Relaxed point defects in ZrGa2Zn (P42/mmc)

Each is one defect in a periodic cell, named by the atoms that it adds and removes. Nearby atoms may have rearranged, and its site needn't be the most stable one. Unless it was free, the lattice is the bulk crystal's, which may come from another functional.

One interstitial H atom (Ga16HZn8Zr8), relaxed in r2SCAN with the lattice free:
33
Lattice="-0.0018 -8.0786 0 -4.0462 4.0384 8.133 -16.185 16.1537 16.266" pbc="T T T"
Zn -2.096 -4.027 4.039
Zn -2.072 -0.068 4.039
Zr -4.06 -0.02 6.078
Ga -6.069 1.985 6.102
Zr -4.059 4.018 6.092
Zn -4.064 -2.029 8.108
Ga -6.069 -0.024 8.116
Zn -4.059 1.984 8.121
Ga -6.087 4.022 8.101
Ga -6.081 1.995 10.123
Zr -8.106 4.018 10.133
Ga -6.096 6.041 10.129
Zr -8.106 8.056 10.119
Ga -8.075 2.022 12.172
Zn -10.125 4.038 12.172
Ga -8.122 6.036 12.172
H -11.609 7.544 12.172
Zn -9.968 8.193 12.172
Zr -12.131 8.042 14.152
Ga -10.126 10.088 14.208
Zr -12.153 12.101 14.222
Zn -12.157 6.048 16.236
Ga -14.161 8.053 16.228
Zn -12.152 10.061 16.223
Ga -14.179 12.099 16.243
Ga -14.162 10.062 18.242
Zr -16.177 12.08 18.325
Ga -14.172 14.126 18.268
Zr -16.2 16.139 18.255
Ga -16.352 9.912 20.305
Ga -16.238 14.173 20.305
Ga -18.235 18.156 22.348
Ga -18.22 14.11 22.354
